Relaxed structures: Pnma NiGe(101) on Immm Sr2PdO3(001)

1 cell of NiGe(101) on 2 of Sr2PdO3(001), with [010] along [100]; the film is strained by +2.7% and +1.7% in the plane and −1.6% along its normal. The learned potential PET-MAD placed the film on the substrate, for up to three pairs of terminations. DFT then relaxed up to 6 Å on each side of the interface, with the rest of the substrate held and the rest of the film rigid, and the same atoms of each slab alone.

The interface (12 Ge, 12 Ni, 24 O, 8 Pd and 16 Sr atoms), relaxed in r2SCAN+rVV10:
72
Lattice="3.5184 0 0 0 7.9849 0 0 0 50.4" pbc="T T F"
O 1.761 1.996 7.335
O 1.761 5.989 7.335
Sr 3.515 3.991 7.474
Sr 3.515 7.983 7.474
O 1.753 3.991 9.291
O 1.753 7.984 9.291
Pd 1.761 1.994 9.373
Pd 1.761 5.987 9.373
Sr 3.516 0 11.238
Sr 3.516 3.992 11.238
O 1.76 1.995 11.422
O 1.76 5.987 11.422
O 0 0 13.701
O 0 3.992 13.701
Sr 1.759 1.996 13.871
Sr 1.759 5.989 13.871
Pd 0 0 15.75
O 0 1.996 15.75
Pd 0 3.992 15.75
O 0 5.989 15.75
Sr 1.759 1.996 17.629
Sr 1.759 5.989 17.629
O 0 0 17.799
O 0 3.992 17.799
O 1.759 1.996 20.091
O 1.759 5.989 20.091
Sr 0 0 20.261
Sr 0 3.993 20.261
O 1.759 0 22.14
Pd 1.759 1.996 22.14
O 1.759 3.992 22.14
Pd 1.759 5.989 22.14
Sr 0 0 24.019
Sr 0 3.992 24.019
O 1.759 1.996 24.189
O 1.759 5.989 24.189
O 0.004 4.048 26.457
O 0.004 7.923 26.476
Sr 1.763 1.992 26.62
Sr 1.755 5.987 26.679
O 0.003 1.993 28.437
Pd 0.006 4.003 28.51
Pd 0.006 7.966 28.545
O 3.466 5.986 28.761
Sr 1.762 1.95 30.252
O 3.517 3.948 30.614
Sr 1.732 6.026 30.577
O 3.516 0.051 30.718
Ge 3.514 3.678 32.508
Ge 3.514 0.375 32.779
Ni 1.756 2.083 33.196
Ni 3.513 6.025 33.449
Ni 1.754 7.738 34.541
Ni 3.513 3.711 34.846
Ge 1.754 5.356 34.781
Ge 1.754 2.095 35.478
Ge 3.513 7.983 36.202
Ge 3.513 4.768 36.98
Ni 1.754 6.442 37.005
Ni 3.513 2.386 37.079
Ni 1.754 4.127 38.496
Ni 3.514 0.104 38.574
Ge 1.754 1.759 38.6
Ge 1.752 6.533 39.314
Ge 3.513 4.376 40.105
Ge 3.512 1.151 40.833
Ni 1.753 2.825 40.777
Ni 3.51 6.749 40.933
Ni 1.753 0.453 42.178
Ni 3.512 4.381 42.384
Ge 1.752 6.062 42.464
Ge 1.748 2.727 43.097

The strained slab of Pnma NiGe(101) alone (12 Ge and 12 Ni atoms), relaxed in r2SCAN+rVV10:
24
Lattice="3.5184 0 0 0 7.9849 0 0 0 24" pbc="T T F"
Ge 3.512 3.806 6.695
Ge 3.511 0.491 7.305
Ni 1.752 2.17 7.42
Ni 3.51 6.095 7.618
Ni 1.752 7.75 8.84
Ge 1.751 5.369 8.94
Ni 3.51 3.705 9.027
Ge 1.751 2.135 9.69
Ge 3.511 7.977 10.459
Ge 3.51 4.774 11.184
Ni 1.751 6.425 11.233
Ni 3.51 2.404 11.29
Ni 1.752 4.171 12.723
Ni 3.511 0.147 12.801
Ge 1.751 1.803 12.827
Ge 1.749 6.577 13.541
Ge 3.51 4.42 14.332
Ni 1.75 2.868 15.004
Ge 3.509 1.195 15.06
Ni 3.507 6.792 15.16
Ni 1.75 0.497 16.405
Ni 3.509 4.425 16.611
Ge 1.75 6.106 16.691
Ge 1.745 2.771 17.325

The interface (12 Ge, 12 Ni, 24 O, 8 Pd and 16 Sr atoms), relaxed in r2SCAN+rVV10:
72
Lattice="3.5184 0 0 0 7.9849 0 0 0 50.4" pbc="T T F"
O 1.761 1.996 7.466
O 1.761 5.989 7.466
Sr 3.515 3.991 7.605
Sr 3.515 7.983 7.605
O 1.753 3.991 9.422
O 1.753 7.984 9.422
Pd 1.761 1.994 9.505
Pd 1.761 5.987 9.505
Sr 3.516 0 11.369
Sr 3.516 3.992 11.369
O 1.76 1.995 11.553
O 1.76 5.987 11.553
O 0 0 13.832
O 0 3.992 13.832
Sr 1.759 1.996 14.002
Sr 1.759 5.989 14.002
Pd 0 0 15.881
O 0 1.996 15.881
Pd 0 3.992 15.881
O 0 5.989 15.881
Sr 1.759 1.996 17.761
Sr 1.759 5.989 17.761
O 0 0 17.93
O 0 3.992 17.93
O 1.759 1.996 20.222
O 1.759 5.989 20.222
Sr 0 0 20.392
Sr 0 3.993 20.392
O 1.759 0 22.271
Pd 1.759 1.996 22.271
O 1.759 3.992 22.271
Pd 1.759 5.989 22.271
Sr 0 0 24.15
Sr 0 3.992 24.15
O 1.759 1.996 24.32
O 1.759 5.989 24.32
O 3.49 0.023 26.648
O 3.497 3.976 26.568
Sr 1.776 2.018 26.788
Sr 1.764 5.971 26.769
Pd 3.468 3.987 28.637
O 0.047 5.997 28.635
Pd 3.473 0.012 28.687
O 0.142 1.995 28.744
Sr 1.755 5.981 30.489
Sr 1.792 2.008 30.617
O 3.479 4.017 30.636
O 3.497 0.019 30.822
Ni 3.504 7.866 32.781
Ni 1.747 3.963 33.169
Ge 3.506 5.528 33.179
Ge 3.506 2.329 33.597
Ge 1.744 0.22 34.333
Ni 3.502 6.696 35.249
Ni 1.743 2.587 35.282
Ge 1.743 5.005 35.256
Ni 1.742 0.266 36.715
Ni 3.502 4.286 36.736
Ge 3.501 1.921 36.812
Ge 3.5 6.734 37.541
Ge 1.743 4.539 38.299
Ge 1.741 1.32 39.033
Ni 3.501 2.987 39.029
Ni 1.74 6.948 39.101
Ni 3.5 0.768 40.561
Ni 1.741 4.737 40.582
Ge 3.5 6.358 40.68
Ge 3.501 3.136 41.346
Ge 1.743 1.025 42.331
Ni 1.743 3.381 42.78
Ni 3.498 7.369 42.75
Ge 1.738 5.745 42.911

The strained slab of Pnma NiGe(101) alone (12 Ge and 12 Ni atoms), relaxed in r2SCAN+rVV10:
24
Lattice="3.5184 0 0 0 7.9849 0 0 0 23.04" pbc="T T F"
Ge 3.486 5.564 6.559
Ni 1.726 3.941 6.688
Ni 3.486 7.915 6.684
Ge 3.486 2.309 7.149
Ge 1.727 0.233 8.079
Ge 1.727 4.971 8.756
Ni 1.726 2.598 8.895
Ni 3.486 6.591 8.867
Ni 3.486 4.321 10.33
Ni 1.726 0.293 10.403
Ge 3.486 1.961 10.434
Ge 3.485 6.737 11.15
Ge 1.728 4.581 11.911
Ge 1.726 1.361 12.645
Ni 3.486 3.029 12.642
Ni 1.725 6.989 12.713
Ni 3.485 0.809 14.173
Ni 1.726 4.779 14.195
Ge 3.485 6.4 14.293
Ge 3.486 3.178 14.958
Ge 1.728 1.067 15.944
Ni 1.728 3.422 16.392
Ni 3.484 7.41 16.363
Ge 1.723 5.787 16.524
